Relaxed structures: GaAs0.25Sb0.75/GaAs0.5Sb0.5 on InP(001)

Each layer is strained to the substrate's lattice, and an alloy is one quasirandom cell.

A superlattice of the two layers (As20Ga48Sb28), relaxed in r2SCAN:
96
Lattice="8.3226 0 0 0 8.3226 0 0 0 35.8834" pbc="T T T"
Ga 0.005 4.164 0.575
Ga 0.058 0.005 0.698
Ga 4.156 4.041 0.682
Ga 4.085 0.103 0.804
As 2.037 0.044 2.212
Sb 2.044 4.146 2.206
Sb 6.278 4.129 2.207
Sb 6.269 0.031 2.26
Ga 1.968 2.006 3.744
Ga 2.075 6.35 3.653
Ga 6.364 2.09 3.847
Ga 6.24 6.231 3.757
Sb 4.144 2.072 5.248
As 0.026 2.068 5.29
Sb 0.021 6.253 5.292
Sb 4.134 6.258 5.293
Ga 0 0.109 6.782
Ga 0.018 4.051 6.768
Ga 4.143 4.136 6.838
Ga 4.161 0.032 6.856
Sb 2.064 0.057 8.396
Sb 6.259 0.057 8.396
Sb 2.064 4.102 8.398
Sb 6.256 4.112 8.395
Ga 2.068 6.239 9.868
Ga 6.256 6.258 9.9
Ga 2.08 2.081 10.068
Ga 6.24 2.069 10.082
As 0.016 2.066 11.465
As 4.142 2.065 11.467
Sb 0.02 6.256 11.46
Sb 4.141 6.254 11.457
Ga 4.158 4.048 12.916
Ga 8.322 4.062 12.896
Ga 0.092 0.1 12.966
Ga 4.057 0.111 12.982
Sb 6.248 0.057 14.443
As 2.062 0.072 14.474
Sb 2.066 4.123 14.48
Sb 6.253 4.101 14.488
Ga 2.077 6.354 15.891
Ga 2 2.003 16.044
Ga 6.24 6.266 15.951
Ga 6.328 2.048 16.113
As 0.009 2.036 17.531
Sb 0.005 6.269 17.502
Sb 4.153 6.282 17.515
Sb 4.155 2.047 17.573
Ga 8.273 4.054 18.947
Ga 8.319 0.087 19.051
Ga 4.234 4.174 19.068
Ga 4.163 8.315 19.173
As 6.289 4.135 20.44
As 2.043 0.029 20.496
As 6.278 0.021 20.482
Sb 2.053 4.145 20.523
Ga 6.343 6.237 21.81
Ga 6.255 2.078 21.889
Ga 1.966 6.361 21.933
Ga 2.075 1.974 22.009
As 4.199 2.037 23.325
As 8.29 2.05 23.332
Sb 4.19 6.264 23.343
As 8.279 6.275 23.338
Ga 8.315 4.158 24.661
Ga 8.227 0.008 24.763
Ga 4.164 4.035 24.755
Ga 4.275 0.105 24.856
Sb 2.059 0.033 26.299
As 6.281 0.045 26.279
Sb 2.047 4.118 26.289
Sb 6.271 4.132 26.288
Ga 6.245 6.362 27.696
Ga 6.346 1.975 27.813
Ga 2.085 6.234 27.819
Ga 1.963 2.078 27.935
Sb 4.196 2.049 29.347
Sb 4.209 6.275 29.342
Sb 8.281 6.263 29.332
As 8.273 2.038 29.353
Ga 8.199 4.051 30.774
Ga 8.315 0.088 30.871
Ga 4.309 4.159 30.877
Ga 4.162 0.004 30.974
Sb 2.06 4.141 32.243
As 2.047 0.038 32.296
As 6.272 0.024 32.303
As 6.287 4.129 32.345
Ga 1.974 6.331 33.685
Ga 6.344 6.27 33.672
Ga 2.077 2.01 33.776
Ga 6.25 2.042 33.755
As 0.008 2.048 35.148
As 0.006 6.28 35.142
As 4.154 2.035 35.151
Sb 4.152 6.27 35.158
